Relaxed point defects in Sc2O3 (R-3c)

Each is one defect in a periodic cell, named by the atoms that it adds and removes. Nearby atoms may have rearranged, and its site needn't be the most stable one. Unless it was free, the lattice is the bulk crystal's, which may come from another functional.

F in place of one O atom (FO47Sc32, atomic moments summing to 0.8 μB), loosely relaxed in HSE06:
80
Lattice="-5.3327 -9.2364 0 -10.6653 0 0 -5.3327 -3.0788 -9.4811" pbc="T T T"
Sc -15.988 -9.226 -9.177
Sc -10.663 -9.24 -9.171
Sc -13.325 -4.614 -9.163
Sc -8.019 -4.63 -9.186
O -14.923 -10.774 -8.294
O -9.636 -10.79 -8.284
O -12.541 -9.402 -8.294
O -17.844 -9.329 -8.339
O -15.189 -7.52 -8.295
O -9.868 -7.54 -8.301
O -12.258 -6.172 -8.299
O -6.914 -6.116 -8.286
O -15.186 -4.756 -8.269
O -9.865 -4.789 -8.299
O -12.513 -2.955 -8.294
O -7.231 -2.927 -8.309
Sc -5.415 -3.076 -7.492
Sc -13.326 -7.698 -7.431
Sc -7.993 -7.676 -7.431
Sc -10.665 -3.085 -7.428
Sc -18.61 -10.684 -6.939
Sc -13.346 -10.768 -6.794
Sc -15.988 -6.155 -6.794
Sc -10.66 -6.172 -6.805
O -11.424 -10.97 -5.937
O -16.764 -10.939 -5.933
O -14.127 -9.082 -5.92
O -8.807 -9.038 -5.929
O -17.067 -7.692 -5.929
O -11.741 -7.702 -5.922
O -14.122 -6.32 -5.913
O -8.793 -6.299 -5.928
O -11.463 -4.475 -5.915
O -6.087 -4.433 -5.908
F -14.36 -3.106 -5.916
O -9.056 -3.086 -5.926
Sc -16.012 -9.243 -5.061
Sc -10.645 -9.24 -5.073
Sc -8.005 -4.631 -5.064
Sc -13.261 -4.724 -4.981
Sc -13.333 -7.748 -4.416
Sc -8.002 -7.7 -4.431
Sc -10.658 -3.071 -4.43
Sc -5.41 -3.086 -4.364
O -12.254 -9.267 -3.565
O -6.929 -9.239 -3.563
O -15.201 -7.861 -3.558
O -9.87 -7.864 -3.561
O -7.195 -5.992 -3.566
O -9.59 -4.623 -3.565
O -4.256 -4.606 -3.57
O -12.542 -3.251 -3.574
O -9.874 -1.381 -3.557
O -4.52 -1.404 -3.589
O -12.54 -6.022 -3.549
O -7.22 -3.233 -3.548
Sc -10.654 -6.168 -2.683
Sc -5.327 -6.163 -2.689
Sc -8.022 -1.53 -2.662
Sc -2.66 -1.541 -2.704
Sc -15.997 -9.233 -2.052
Sc -10.67 -9.235 -2.059
Sc -8.002 -4.621 -2.054
Sc -13.338 -4.623 -2.017
O -14.144 -9.42 -1.189
O -8.797 -9.4 -1.203
O -11.433 -7.541 -1.197
O -6.14 -7.539 -1.19
O -9.063 -6.157 -1.198
O -14.419 -6.146 -1.194
O -11.452 -4.763 -1.199
O -6.135 -4.776 -1.198
O -8.797 -2.931 -1.181
O -3.469 -2.922 -1.191
O -11.739 -1.543 -1.193
O -6.402 -1.548 -1.196
Sc -13.322 -7.701 -0.264
Sc -8.011 -7.699 -0.327
Sc -10.661 -3.071 -0.311
Sc -5.345 -3.087 -0.314

Mg in place of one Sc atom (MgO48Sc31, charge -1), relaxed in r2SCAN:
80
Lattice="-5.3327 -9.2364 0 -10.6653 0 0 -5.3327 -3.0788 -9.4811" pbc="T T T"
Sc -15.995 -9.239 -9.16
Sc -10.652 -9.268 -9.14
Sc -13.361 -4.615 -9.14
Sc -7.976 -4.594 -9.14
O -14.927 -10.773 -8.297
O -9.582 -10.783 -8.306
O -17.859 -9.396 -8.297
O -12.533 -9.389 -8.299
O -15.2 -7.545 -8.298
O -9.864 -7.544 -8.295
O -12.262 -6.159 -8.295
O -6.93 -6.165 -8.301
O -15.207 -4.783 -8.304
O -9.863 -4.775 -8.295
O -12.526 -2.925 -8.299
O -7.199 -2.912 -8.305
Sc -13.341 -7.703 -7.429
Sc -7.987 -7.706 -7.429
Sc -10.66 -3.069 -7.43
Mg -5.329 -3.078 -7.443
Sc -18.715 -10.809 -6.802
Sc -13.274 -10.808 -6.803
Sc -10.663 -6.159 -6.795
Sc -15.997 -6.096 -6.802
O -16.807 -10.937 -5.93
O -11.439 -10.916 -5.925
O -14.118 -9.092 -5.93
O -8.789 -9.082 -5.924
O -17.062 -7.685 -5.929
O -11.735 -7.692 -5.922
O -14.131 -6.32 -5.923
O -8.798 -6.32 -5.922
O -11.456 -4.463 -5.922
O -6.154 -4.456 -5.922
O -14.394 -3.108 -5.925
O -9.069 -3.074 -5.923
Sc -15.995 -9.237 -5.083
Sc -10.661 -9.241 -5.064
Sc -13.332 -4.618 -5.063
Sc -7.994 -4.616 -5.064
Sc -5.331 -3.08 -4.486
Sc -13.334 -7.702 -4.422
Sc -7.992 -7.702 -4.422
Sc -10.664 -3.075 -4.422
O -6.924 -9.243 -3.559
O -15.202 -7.856 -3.559
O -9.86 -7.854 -3.551
O -12.533 -6.006 -3.55
O -9.597 -4.616 -3.551
O -4.258 -4.619 -3.558
O -7.198 -3.24 -3.558
O -9.864 -1.379 -3.559
O -4.536 -1.382 -3.558
O -12.257 -9.232 -3.55
O -7.206 -6.004 -3.549
O -12.527 -3.242 -3.549
Sc -10.663 -6.159 -2.685
Sc -5.33 -6.151 -2.692
Sc -7.99 -1.546 -2.692
Sc -2.673 -1.544 -2.691
Sc -15.996 -9.238 -2.05
Sc -10.665 -9.24 -2.047
Sc -13.331 -4.617 -2.046
Sc -7.994 -4.62 -2.047
O -14.124 -9.398 -1.194
O -8.794 -9.397 -1.188
O -11.461 -7.542 -1.184
O -6.128 -7.537 -1.194
O -14.403 -6.157 -1.188
O -9.066 -6.159 -1.183
O -11.461 -4.776 -1.183
O -6.126 -4.778 -1.185
O -8.792 -2.921 -1.189
O -3.462 -2.921 -1.185
O -11.737 -1.543 -1.193
O -6.404 -1.542 -1.185
Sc -13.344 -7.701 -0.31
Sc -7.986 -7.711 -0.308
Sc -10.657 -3.065 -0.309
Sc -5.33 -3.079 -0.321

Mg in place of one Sc atom (MgO48Sc31, charge +1), loosely relaxed in r2SCAN:
80
Lattice="-5.3327 -9.2364 0 -10.6653 0 0 -5.3327 -3.0788 -9.4811" pbc="T T T"
Sc -10.668 -9.232 -9.165
Sc -13.223 -4.58 -9.156
Sc -7.978 -4.579 -9.152
Sc -15.984 -9.258 -9.146
O -12.453 -2.86 -8.369
O -14.928 -10.753 -8.276
O -9.579 -10.733 -8.333
O -17.866 -9.365 -8.3
O -12.535 -9.385 -8.295
O -9.835 -7.528 -8.313
O -15.208 -7.421 -8.316
O -12.249 -6.164 -8.294
O -6.821 -6.07 -8.275
O -9.852 -4.78 -8.299
O -7.24 -2.89 -8.319
O -14.766 -4.313 -7.581
Mg -5.48 -2.851 -7.47
Sc -13.347 -7.697 -7.431
Sc -7.979 -7.654 -7.433
Sc -10.639 -3.085 -7.429
Sc -18.658 -10.738 -6.917
Sc -13.324 -10.779 -6.784
Sc -10.664 -6.185 -6.807
Sc -16.021 -6.11 -6.691
O -14.372 -3.454 -6.39
O -8.773 -9.09 -5.95
O -16.84 -10.945 -5.937
O -11.42 -10.941 -5.931
O -14.149 -9.101 -5.929
O -17.064 -7.674 -5.909
O -11.738 -7.713 -5.93
O -14.139 -6.393 -5.885
O -8.801 -6.336 -5.928
O -11.444 -4.486 -5.933
O -6.215 -4.454 -5.87
O -9.087 -3.059 -5.907
Sc -16.019 -9.254 -5.064
Sc -10.647 -9.251 -5.08
Sc -13.266 -4.753 -5.048
Sc -8.065 -4.635 -5.045
Sc -13.346 -7.769 -4.417
Sc -8.001 -7.712 -4.41
Sc -10.69 -3.07 -4.432
Sc -5.459 -3.122 -4.436
O -6.934 -9.249 -3.553
O -9.87 -7.878 -3.557
O -12.54 -6.043 -3.566
O -4.281 -4.628 -3.619
O -12.596 -3.25 -3.63
O -4.516 -1.434 -3.616
O -12.255 -9.28 -3.545
O -15.212 -7.876 -3.547
O -7.254 -6.002 -3.528
O -9.629 -4.59 -3.515
O -7.237 -3.234 -3.519
O -9.89 -1.387 -3.549
Sc -10.665 -6.181 -2.697
Sc -5.365 -6.167 -2.712
Sc -2.684 -1.551 -2.705
Sc -8.039 -1.535 -2.67
Sc -10.664 -9.243 -2.057
Sc -13.395 -4.626 -2.095
Sc -16.021 -9.23 -2.044
Sc -8.011 -4.605 -2.01
O -8.795 -9.401 -1.203
O -11.449 -7.538 -1.19
O -6.145 -7.528 -1.195
O -14.428 -6.151 -1.227
O -9.097 -6.129 -1.157
O -11.526 -4.813 -1.212
O -6.125 -4.76 -1.201
O -3.434 -2.928 -1.189
O -11.713 -1.546 -1.161
O -6.4 -1.544 -1.17
O -14.152 -9.417 -1.146
O -8.829 -2.886 -1.102
Sc -13.358 -7.681 -0.371
Sc -10.748 -3.197 -0.419
Sc -7.997 -7.696 -0.319
Sc -5.295 -3.085 -0.325

Mg in place of one Sc atom (MgO48Sc31, charge +3), loosely relaxed in r2SCAN:
80
Lattice="-5.3327 -9.2364 0 -10.6653 0 0 -5.3327 -3.0788 -9.4811" pbc="T T T"
Sc -10.746 -9.146 -9.186
Sc -8.064 -4.636 -9.212
Sc -15.958 -9.215 -9.142
Sc -13.332 -4.63 -9.113
O -14.959 -10.784 -8.271
O -17.902 -9.374 -8.316
O -12.557 -9.403 -8.301
O -9.852 -7.527 -8.298
O -12.248 -6.18 -8.285
O -9.906 -4.776 -8.304
O -7.342 -2.932 -8.338
O -15.212 -7.568 -8.236
O -6.894 -6.044 -8.236
O -15.118 -4.88 -8.246
O -12.636 -2.873 -8.193
O -9.844 -10.87 -8.113
Mg -5.677 -3.541 -7.697
Sc -13.321 -7.701 -7.413
Sc -7.982 -7.591 -7.438
Sc -10.683 -3.116 -7.418
Sc -13.406 -10.798 -6.892
Sc -18.478 -10.575 -6.822
Sc -10.655 -6.164 -6.798
O -9.976 -11.355 -6.722
Sc -15.94 -6.186 -6.718
O -11.201 -10.874 -6.037
O -16.775 -10.932 -5.896
O -14.08 -9.125 -5.904
O -8.745 -9.008 -5.943
O -17.039 -7.719 -5.917
O -11.712 -7.687 -5.9
O -14.097 -6.365 -5.868
O -8.773 -6.301 -5.93
O -11.461 -4.468 -5.913
O -6.038 -4.384 -5.882
O -9.068 -3.079 -5.925
Sc -7.991 -4.622 -5.083
Sc -15.951 -9.24 -5.023
Sc -10.541 -9.09 -4.996
Sc -13.18 -4.836 -4.903
Sc -13.305 -7.82 -4.405
Sc -7.908 -7.67 -4.405
Sc -10.628 -3.082 -4.394
Sc -5.403 -3.161 -4.261
O -4.462 -1.438 -3.651
O -12.187 -9.332 -3.597
O -7.141 -5.966 -3.563
O -9.564 -4.635 -3.557
O -4.22 -4.636 -3.565
O -12.544 -3.284 -3.59
O -6.894 -9.237 -3.546
O -15.162 -7.889 -3.53
O -9.8 -7.852 -3.531
O -12.52 -6.081 -3.498
O -7.221 -3.214 -3.546
O -9.862 -1.39 -3.522
Sc -10.616 -6.163 -2.661
Sc -5.295 -6.203 -2.687
Sc -2.626 -1.557 -2.72
Sc -8.019 -1.535 -2.635
Sc -10.634 -9.285 -2.055
Sc -16 -9.254 -2.018
Sc -13.334 -4.626 -1.956
Sc -7.997 -4.622 -2.037
O -8.781 -9.419 -1.237
O -11.425 -7.587 -1.185
O -6.11 -7.534 -1.162
O -9.072 -6.15 -1.167
O -11.461 -4.789 -1.153
O -6.107 -4.772 -1.194
O -8.774 -2.928 -1.164
O -3.485 -2.929 -1.2
O -11.725 -1.555 -1.161
O -6.402 -1.52 -1.169
O -14.128 -9.389 -1.137
O -14.399 -6.199 -1.115
Sc -13.232 -7.724 -0.386
Sc -7.996 -7.732 -0.366
Sc -10.637 -3.078 -0.283
Sc -5.356 -3.057 -0.312

Mg in place of one Sc atom (MgO48Sc31, atomic moments summing to 0.9 μB), relaxed in r2SCAN:
80
Lattice="-5.3327 -9.2364 0 -10.6653 0 0 -5.3327 -3.0788 -9.4811" pbc="T T T"
Sc -15.996 -9.236 -9.155
Sc -10.658 -9.259 -9.144
Sc -13.357 -4.621 -9.142
Sc -7.982 -4.607 -9.145
O -14.924 -10.777 -8.297
O -9.589 -10.791 -8.301
O -17.864 -9.399 -8.296
O -12.536 -9.391 -8.3
O -15.202 -7.541 -8.297
O -9.867 -7.545 -8.293
O -12.26 -6.161 -8.295
O -6.928 -6.165 -8.3
O -15.209 -4.778 -8.308
O -9.863 -4.774 -8.295
O -12.534 -2.922 -8.298
O -7.193 -2.912 -8.306
Sc -13.342 -7.7 -7.429
Sc -7.989 -7.703 -7.429
Sc -10.662 -3.073 -7.431
Mg -5.328 -3.09 -7.442
Sc -18.7 -10.803 -6.796
Sc -13.284 -10.796 -6.804
Sc -10.662 -6.158 -6.795
Sc -15.995 -6.105 -6.801
O -16.8 -10.937 -5.929
O -11.431 -10.916 -5.932
O -14.118 -9.092 -5.928
O -8.788 -9.085 -5.921
O -17.065 -7.683 -5.927
O -11.738 -7.691 -5.923
O -14.129 -6.321 -5.922
O -8.797 -6.324 -5.923
O -11.453 -4.462 -5.924
O -6.156 -4.454 -5.923
O -14.394 -3.106 -5.925
O -9.067 -3.072 -5.929
Sc -15.995 -9.233 -5.079
Sc -10.66 -9.227 -5.062
Sc -13.325 -4.623 -5.063
Sc -8 -4.621 -5.065
Sc -5.327 -3.088 -4.485
Sc -13.335 -7.703 -4.422
Sc -7.991 -7.702 -4.42
Sc -10.667 -3.078 -4.422
O -12.255 -9.238 -3.552
O -6.923 -9.244 -3.558
O -15.202 -7.857 -3.556
O -9.862 -7.854 -3.551
O -9.593 -4.615 -3.551
O -4.256 -4.619 -3.558
O -12.529 -3.243 -3.551
O -7.198 -3.235 -3.565
O -9.866 -1.38 -3.557
O -4.541 -1.385 -3.559
O -12.538 -6.008 -3.549
O -7.206 -6 -3.549
Sc -10.667 -6.155 -2.691
Sc -5.329 -6.153 -2.691
Sc -7.994 -1.546 -2.691
Sc -2.671 -1.547 -2.691
Sc -15.996 -9.237 -2.05
Sc -10.659 -9.237 -2.049
Sc -13.328 -4.617 -2.045
Sc -7.995 -4.621 -2.047
O -14.119 -9.393 -1.19
O -8.791 -9.398 -1.188
O -11.459 -7.542 -1.183
O -6.129 -7.539 -1.186
O -14.405 -6.158 -1.184
O -9.071 -6.158 -1.186
O -11.459 -4.78 -1.183
O -6.126 -4.779 -1.186
O -8.791 -2.919 -1.188
O -3.462 -2.921 -1.185
O -11.739 -1.539 -1.191
O -6.405 -1.538 -1.186
Sc -13.333 -7.691 -0.311
Sc -7.995 -7.706 -0.313
Sc -10.661 -3.068 -0.311
Sc -5.329 -3.077 -0.32

Mg in place of one Sc atom (MgO48Sc31, charge +2, atomic moments summing to 0.9 μB), loosely relaxed in r2SCAN:
80
Lattice="-5.3327 -9.2364 0 -10.6653 0 0 -5.3327 -3.0788 -9.4811" pbc="T T T"
Sc -10.773 -9.059 -9.3
Sc -15.967 -9.191 -9.185
Sc -8.034 -4.616 -9.236
Sc -13.396 -4.575 -9.105
O -17.963 -9.362 -8.393
O -7.327 -2.919 -8.351
O -14.95 -10.744 -8.316
O -12.517 -9.385 -8.309
O -15.205 -7.544 -8.291
O -9.895 -7.505 -8.33
O -12.273 -6.13 -8.306
O -6.932 -6.095 -8.295
O -15.229 -4.815 -8.274
O -9.885 -4.772 -8.329
O -12.558 -2.807 -8.297
Sc -8.033 -7.603 -7.482
Sc -10.618 -3.091 -7.457
Sc -13.326 -7.684 -7.445
Mg -5.755 -3.456 -7.445
O -4.12 -2.455 -7.054
Sc -13.342 -10.768 -6.823
Sc -18.361 -10.546 -6.779
Sc -15.976 -6.209 -6.779
Sc -10.683 -6.148 -6.804
O -8.821 -9.046 -6.008
O -17.082 -7.766 -5.978
O -8.798 -6.306 -5.959
O -11.47 -10.985 -5.949
O -16.647 -10.905 -5.916
O -14.098 -9.066 -5.935
O -11.733 -7.691 -5.943
O -14.114 -6.32 -5.922
O -11.469 -4.437 -5.948
O -9.052 -3.095 -5.95
O -6.095 -4.524 -5.84
O -14.231 -2.864 -5.817
Sc -10.657 -9.251 -5.118
Sc -8.013 -4.639 -5.071
Sc -15.93 -9.195 -5.02
Sc -13.255 -4.72 -4.995
Sc -7.999 -7.704 -4.453
Sc -13.296 -7.737 -4.437
Sc -10.633 -3.058 -4.418
Sc -5.414 -3.094 -4.382
O -12.25 -9.261 -3.58
O -6.918 -9.228 -3.581
O -9.872 -7.852 -3.612
O -12.537 -6.014 -3.552
O -7.21 -6.015 -3.555
O -9.579 -4.609 -3.566
O -4.248 -4.607 -3.569
O -12.533 -3.249 -3.593
O -4.525 -1.392 -3.615
O -15.17 -7.85 -3.549
O -7.224 -3.218 -3.536
O -9.862 -1.365 -3.526
Sc -5.327 -6.166 -2.759
Sc -10.64 -6.15 -2.722
Sc -8.01 -1.518 -2.653
Sc -2.652 -1.543 -2.743
Sc -10.627 -9.249 -2.127
Sc -8.031 -4.595 -2.056
Sc -16.019 -9.231 -2.031
Sc -13.346 -4.601 -2.019
O -8.787 -9.388 -1.25
O -11.4 -7.537 -1.248
O -6.102 -7.516 -1.152
O -14.415 -6.178 -1.152
O -9.08 -6.135 -1.189
O -11.471 -4.767 -1.193
O -6.13 -4.73 -1.215
O -8.788 -2.894 -1.165
O -3.501 -2.905 -1.224
O -11.75 -1.544 -1.214
O -6.431 -1.452 -1.173
O -14.173 -9.348 -1.117
Sc -13.18 -7.688 -0.467
Sc -8.015 -7.711 -0.342
Sc -10.667 -3.051 -0.319
Sc -5.374 -2.973 -0.341

P in place of one O atom (O47PSc32, charge +3), loosely relaxed in r2SCAN:
80
Lattice="-5.3327 -9.2364 0 -10.6653 0 0 -5.3327 -3.0788 -9.4811" pbc="T T T"
Sc -15.98 -9.234 -9.166
Sc -10.625 -9.212 -9.191
Sc -13.294 -4.654 -9.214
Sc -8.044 -4.624 -9.224
O -15.128 -4.817 -8.36
O -7.293 -2.934 -8.372
O -14.923 -10.771 -8.289
O -9.551 -10.742 -8.349
O -17.86 -9.382 -8.292
O -12.498 -9.405 -8.328
O -15.178 -7.538 -8.302
O -9.854 -7.545 -8.253
O -12.25 -6.152 -8.258
O -6.915 -6.123 -8.336
O -9.857 -4.777 -8.258
O -12.555 -2.936 -8.305
Sc -5.363 -3.091 -7.963
Sc -13.295 -7.725 -7.436
Sc -7.966 -7.637 -7.428
Sc -10.683 -3.077 -7.428
Sc -18.622 -10.671 -6.891
Sc -15.937 -6.196 -6.859
Sc -13.362 -10.793 -6.846
Sc -10.647 -6.153 -6.682
O -11.326 -11.029 -6.076
O -6.053 -4.307 -6.106
O -16.83 -10.94 -5.943
O -14.097 -9.103 -5.945
O -8.77 -9.073 -5.931
O -17.04 -7.665 -5.95
O -11.715 -7.726 -5.923
O -14.123 -6.323 -5.928
O -8.746 -6.274 -5.926
O -11.494 -4.453 -5.916
O -9.068 -3.065 -5.928
P -5.136 -3.078 -5.457
Sc -15.989 -9.237 -5.104
Sc -10.613 -9.218 -5.031
Sc -13.302 -4.714 -4.976
Sc -7.982 -4.567 -5.031
Sc -13.304 -7.754 -4.436
Sc -7.968 -7.658 -4.435
Sc -10.683 -3.084 -4.433
O -12.226 -9.275 -3.586
O -6.886 -9.182 -3.574
O -15.154 -7.908 -3.57
O -9.853 -7.84 -3.587
O -12.511 -6.009 -3.587
O -7.156 -5.965 -3.587
O -9.577 -4.623 -3.588
O -12.58 -3.234 -3.6
O -9.906 -1.389 -3.575
O -4.198 -4.737 -3.495
O -7.257 -3.227 -3.525
O -4.458 -1.297 -3.528
Sc -5.303 -3.085 -2.944
Sc -5.308 -6.252 -2.716
Sc -10.641 -6.158 -2.703
Sc -8.051 -1.524 -2.738
Sc -2.586 -1.479 -2.736
Sc -15.979 -9.243 -2.096
Sc -10.635 -9.208 -2.045
Sc -13.308 -4.65 -2.01
Sc -8.011 -4.616 -2.047
O -6.033 -4.647 -1.329
O -3.615 -2.922 -1.336
O -6.301 -1.681 -1.335
O -14.108 -9.416 -1.194
O -8.777 -9.39 -1.206
O -11.442 -7.531 -1.196
O -6.095 -7.546 -1.167
O -14.385 -6.173 -1.177
O -9.069 -6.151 -1.2
O -11.441 -4.78 -1.201
O -8.784 -2.917 -1.202
O -11.735 -1.529 -1.186
Sc -13.3 -7.71 -0.378
Sc -7.999 -7.684 -0.367
Sc -10.649 -3.09 -0.366
Sc -5.327 -3.088 -0.101

P in place of one O atom (O47PSc32, charge +2, atomic moments summing to 0.7 μB), loosely relaxed in r2SCAN:
80
Lattice="-5.3327 -9.2364 0 -10.6653 0 0 -5.3327 -3.0788 -9.4811" pbc="T T T"
Sc -15.989 -9.235 -9.156
Sc -10.629 -9.21 -9.193
Sc -13.292 -4.664 -9.217
Sc -8.045 -4.624 -9.222
O -9.554 -10.722 -8.352
O -15.114 -4.849 -8.365
O -7.338 -2.935 -8.352
O -14.934 -10.761 -8.289
O -17.85 -9.408 -8.275
O -12.501 -9.396 -8.328
O -15.179 -7.544 -8.302
O -9.845 -7.54 -8.269
O -12.244 -6.164 -8.273
O -6.922 -6.139 -8.34
O -9.87 -4.77 -8.275
O -12.565 -2.956 -8.293
Sc -5.368 -3.097 -8.006
Sc -13.303 -7.72 -7.43
Sc -7.961 -7.677 -7.428
Sc -10.681 -3.061 -7.422
Sc -15.94 -6.19 -6.853
Sc -13.343 -10.788 -6.833
Sc -18.68 -10.746 -6.845
Sc -10.639 -6.146 -6.7
O -6.031 -4.329 -6.108
O -11.37 -10.955 -6.034
O -16.823 -10.942 -5.935
O -14.102 -9.091 -5.939
O -8.778 -9.08 -5.924
O -17.041 -7.668 -5.943
O -11.716 -7.707 -5.922
O -14.12 -6.312 -5.93
O -8.74 -6.277 -5.935
O -11.479 -4.454 -5.918
O -9.06 -3.068 -5.926
P -5.061 -3.051 -5.567
Sc -15.993 -9.244 -5.101
Sc -10.63 -9.211 -5.029
Sc -13.305 -4.677 -4.987
Sc -7.953 -4.565 -5.047
Sc -13.309 -7.721 -4.432
Sc -7.979 -7.658 -4.436
Sc -10.668 -3.096 -4.431
O -12.239 -9.25 -3.571
O -6.89 -9.181 -3.569
O -15.157 -7.907 -3.562
O -9.853 -7.828 -3.574
O -12.506 -6.012 -3.558
O -7.152 -5.968 -3.592
O -9.569 -4.633 -3.588
O -12.534 -3.246 -3.552
O -9.904 -1.389 -3.569
O -4.199 -4.755 -3.492
O -7.261 -3.223 -3.542
O -4.461 -1.275 -3.524
Sc -5.288 -3.082 -3.024
Sc -5.308 -6.251 -2.71
Sc -10.642 -6.151 -2.693
Sc -8.048 -1.516 -2.737
Sc -2.584 -1.489 -2.742
Sc -15.98 -9.244 -2.084
Sc -8.011 -4.62 -2.059
Sc -10.631 -9.205 -2.047
Sc -13.305 -4.659 -2.025
O -6.039 -4.653 -1.334
O -3.611 -2.922 -1.347
O -6.308 -1.678 -1.347
O -14.11 -9.415 -1.184
O -8.776 -9.389 -1.205
O -11.443 -7.536 -1.182
O -6.108 -7.547 -1.166
O -14.387 -6.179 -1.174
O -9.064 -6.148 -1.195
O -11.446 -4.787 -1.186
O -8.786 -2.922 -1.214
O -11.737 -1.53 -1.18
Sc -10.649 -3.097 -0.36
Sc -13.302 -7.704 -0.345
Sc -8.011 -7.686 -0.348
Sc -5.323 -3.087 -0.135

P in place of one O atom (O113PSc76, charge -1), loosely relaxed in r2SCAN:
190
Lattice="0 0 -14.2216 7.999 10.7758 4.7405 13.3316 -1.5394 -4.7405" pbc="T T T"
O 14.423 0.067 -17.879
Sc 13.287 -1.433 -16.993
Sc 10.623 -0.013 -16.271
O 15.199 1.798 -15.462
O 7.188 -0.154 -15.405
O 12.433 -0.159 -15.401
O 9.853 1.697 -15.41
O 12.274 3.033 -15.4
O 15.207 4.495 -15.419
Sc 13.365 1.447 -14.56
Sc 7.997 1.536 -14.54
Sc 16.003 6.162 -14.535
Sc 10.69 3.056 -13.901
Sc 15.995 3.075 -13.922
Sc 18.657 7.69 -13.902
O 3.6 0.286 -13.181
O 6.416 1.555 -13.05
O 19.377 9.404 -13.055
O 14.061 0.126 -12.976
O 8.789 0.16 -13.039
O 11.736 1.531 -13.03
O 8.808 2.925 -13.041
O 14.137 2.902 -13.047
O 11.458 4.761 -13.022
O 16.803 4.77 -13.043
O 14.408 6.14 -13.027
O 16.788 7.537 -13.032
Sc 5.357 0 -12.17
Sc 10.656 0.007 -12.167
Sc 8.009 4.617 -12.168
Sc 13.333 4.594 -12.179
Sc 15.981 9.234 -12.176
Sc 2.855 1.801 -11.687
Sc 13.339 1.521 -11.535
Sc 8.002 1.553 -11.534
Sc 5.357 6.167 -11.531
Sc 10.668 6.17 -11.509
Sc 15.985 6.152 -11.534
P 1.785 0.001 -10.665
O 6.966 0.009 -10.668
O 12.25 -0.006 -10.655
O 4.648 1.436 -10.717
O 9.866 1.388 -10.664
O 15.219 1.366 -10.699
O 12.534 3.235 -10.667
O 7.229 3.254 -10.661
O 4.272 4.618 -10.695
O 9.6 4.628 -10.654
O 14.922 4.609 -10.677
O 7.211 6.004 -10.663
O 12.54 6.002 -10.664
O 17.845 5.986 -10.663
O 15.174 7.851 -10.671
O 17.551 9.23 -10.669
O 12.25 9.255 -10.653
O 9.887 7.871 -10.636
Sc 5.368 3.108 -9.798
Sc 10.668 3.083 -9.804
Sc 15.999 3.068 -9.83
Sc 8.01 7.718 -9.794
Sc 13.306 7.712 -9.8
Sc 18.621 7.692 -9.804
Sc 5.356 0.011 -9.161
Sc 10.66 0.002 -9.158
Sc 13.33 4.62 -9.169
Sc 15.986 9.238 -9.164
Sc 8.015 4.644 -9.149
Sc 10.654 9.317 -9.082
O 8.729 9.11 -8.353
O 14.129 -0.157 -8.308
O 8.794 -0.15 -8.291
O 6.141 1.712 -8.3
O 11.46 1.703 -8.306
O 3.726 3.045 -8.327
O 9.073 3.088 -8.296
O 14.41 3.083 -8.324
O 6.138 4.469 -8.292
O 11.464 4.47 -8.293
O 16.792 4.462 -8.318
O 8.806 6.338 -8.284
O 14.123 6.312 -8.299
O 6.401 7.7 -8.3
O 11.719 7.732 -8.267
O 17.036 7.69 -8.294
O 14.129 9.071 -8.299
O 19.374 9.067 -8.278
O 3.599 -0.284 -8.152
Sc 2.655 1.461 -7.511
Sc 13.34 1.549 -7.459
Sc 7.999 1.551 -7.433
Sc 5.35 6.172 -7.429
Sc 10.659 6.166 -7.406
Sc 16 6.151 -7.444
Sc 13.322 -1.53 -6.792
Sc 5.309 3.064 -6.8
Sc 10.67 3.071 -6.798
Sc 16.015 3.091 -6.815
Sc 13.356 7.682 -6.799
Sc 18.653 7.705 -6.787
Sc 8.026 7.782 -6.769
O 14.912 1.571 -5.987
O 12.543 2.944 -5.952
O 1.856 0.146 -5.928
O 7.19 0.164 -5.934
O 12.517 0.171 -5.944
O 4.252 1.521 -5.944
O 9.584 1.542 -5.933
O 7.185 2.927 -5.932
O 9.869 4.737 -5.915
O 4.543 4.77 -5.935
O 15.208 4.778 -5.933
O 6.938 6.191 -5.929
O 12.264 6.172 -5.895
O 17.59 6.159 -5.935
O 9.861 7.439 -5.867
O 15.218 7.537 -5.931
O 7.1 9.391 -5.93
O 12.647 9.351 -5.875
O 17.861 9.399 -5.91
Sc 5.324 -0.012 -5.066
Sc 10.651 -0.002 -5.066
Sc 7.978 4.627 -5.08
Sc 13.351 4.628 -5.064
Sc 15.995 9.243 -5.059
Sc 21.319 9.231 -5.057
Sc 10.854 8.977 -4.903
Sc 2.664 1.535 -4.458
Sc 13.326 1.572 -4.455
Sc 7.987 1.546 -4.429
Sc 10.647 6.045 -4.382
Sc 5.336 6.166 -4.428
Sc 15.999 6.185 -4.433
Sc 7.951 10.67 -4.339
O 3.726 0.001 -3.557
O 9.032 0.009 -3.566
O 6.121 1.378 -3.576
O 11.463 1.367 -3.569
O 3.462 3.239 -3.584
O 8.801 3.232 -3.561
O 14.131 3.26 -3.58
O 6.413 4.624 -3.576
O 17.096 4.678 -3.564
O 16.796 7.863 -3.555
O 19.733 9.24 -3.553
O 11.755 4.557 -3.546
O 8.784 5.97 -3.539
O 14.141 5.994 -3.544
O 6.124 7.854 -3.543
O 9.09 9.17 -3.455
O 14.412 9.231 -3.54
O 11.459 7.681 -3.397
Sc 10.664 3.039 -2.681
Sc 5.332 3.085 -2.732
Sc 15.991 3.192 -2.727
Sc 7.991 7.664 -2.658
Sc 18.662 7.7 -2.689
Sc 13.361 7.678 -2.642
Sc 8.011 4.604 -2.053
Sc 5.323 0.013 -2.048
Sc 13.317 4.587 -2.032
Sc 10.66 9.198 -1.964
Sc 15.995 9.247 -2.048
O 1.858 -0.146 -1.184
O 4.541 1.743 -1.249
O 6.936 3.068 -1.21
O 4.572 4.499 -1.239
O 9.884 4.452 -1.187
O 7.213 6.296 -1.166
O 17.867 6.316 -1.187
O 14.936 7.707 -1.162
O 7.187 9.069 -1.17
O 17.86 9.076 -1.195
O 12.565 6.274 -1.134
O 9.581 7.662 -1.129
O 12.54 9.033 -1.123
Sc 2.663 1.576 -0.405
Sc 10.677 6.135 -0.298
Sc 5.34 6.175 -0.327
Sc 5.362 3.1 0.271
Sc 8.011 7.692 0.344
Sc 13.328 7.687 0.357
O 3.462 3.093 1.026
O 6.143 4.786 1.174
O 9.081 6.157 1.211
O 6.141 7.547 1.193
O 11.461 7.535 1.211
O 8.796 9.397 1.196
O 14.116 9.398 1.2
Sc 10.664 9.24 2.085
O 6.919 9.246 3.549
